Relaxed crystal structures

Sr3(BO3)P (P63/mmc), relaxed in PBE:
{"group": "P6_3/mmc", "cell": {"a": 5.299, "c": 12.779}, "sites": [["Sr", "2b", 0, 0, 0.25], ["Sr", "4f", "1/3", "2/3", 0.6005], ["B", "2c", "1/3", "2/3", 0.25], ["P", "2a", 0, 0, 0], ["O", "6h", 0.4845, 0.969, 0.25]]}

Sr3Al2P4 (C2/c), relaxed in PBE:
{"group": "C2/c", "cell": {"a": 13.222, "b": 10.212, "c": 6.701, "beta": 91.08}, "sites": [["Sr", "8f", 0.123, 0.1304, 0.5435], ["Sr", "4e", 0, 0.402, 0.25], ["Al", "8f", 0.2051, 0.3768, 0.9195], ["P", "8f", 0.118, 0.1773, 0.024], ["P", "8f", 0.1605, 0.4204, 0.5779]]}

KSrP (P4/nmm), relaxed in PBE:
{"group": "P4/nmm", "origin": 2, "cell": {"a": 5.366, "c": 7.582}, "sites": [["Sr", "2a", 0.75, 0.25, 0], ["K", "2c", 0.25, 0.25, 0.6075], ["P", "2c", 0.25, 0.25, 0.1895]]}

SrCd2P2 (P-3m1), relaxed in PBE:
{"group": "P-3m1", "cell": {"a": 4.38, "c": 7.32}, "sites": [["Sr", "1a", 0, 0, 0], ["Cd", "2d", "1/3", "2/3", 0.6356], ["P", "2d", "1/3", "2/3", 0.2529]]}

LiSrAlP2 (P21/c), relaxed in PBE:
{"group": "P2_1/c", "cell": {"a": 7.077, "b": 8.404, "c": 7.146, "beta": 89.99}, "sites": [["Sr", "4e", 0.008, 0.8758, 0.7392], ["Al", "4e", 0.6199, 0.8679, 0.0778], ["Li", "4e", 0.623, 0.3843, 0.0864], ["P", "4e", 0.2796, 0.887, 0.0704], ["P", "4e", 0.2692, 0.3621, 0.0971]]}

LiSrGaP2 (P21/c), relaxed in PBE:
{"group": "P2_1/c", "cell": {"a": 7.069, "b": 8.427, "c": 7.18, "beta": 89.74}, "sites": [["Sr", "4e", 0.0069, 0.8745, 0.7407], ["Ga", "4e", 0.624, 0.8654, 0.081], ["Li", "4e", 0.6214, 0.3825, 0.0884], ["P", "4e", 0.2796, 0.8872, 0.07], ["P", "4e", 0.2662, 0.3664, 0.0931]]}

NaSrAlP2 (P21/c), relaxed in PBE:
{"group": "P2_1/c", "cell": {"a": 7.154, "b": 8.9, "c": 7.361, "beta": 91.24}, "sites": [["Sr", "4e", 0.0056, 0.8837, 0.74], ["Al", "4e", 0.625, 0.8684, 0.0717], ["Na", "4e", 0.6346, 0.3886, 0.0772], ["P", "4e", 0.2822, 0.896, 0.0582], ["P", "4e", 0.2519, 0.3452, 0.1097]]}

LiSrInP2 (P21/c), relaxed in PBE:
{"group": "P2_1/c", "cell": {"a": 7.214, "b": 8.683, "c": 7.466, "beta": 89.57}, "sites": [["Sr", "4e", 0.0063, 0.8729, 0.7459], ["In", "4e", 0.6263, 0.8648, 0.0858], ["Li", "4e", 0.6263, 0.382, 0.0862], ["P", "4e", 0.2636, 0.8807, 0.0777], ["P", "4e", 0.2559, 0.3772, 0.0842]]}
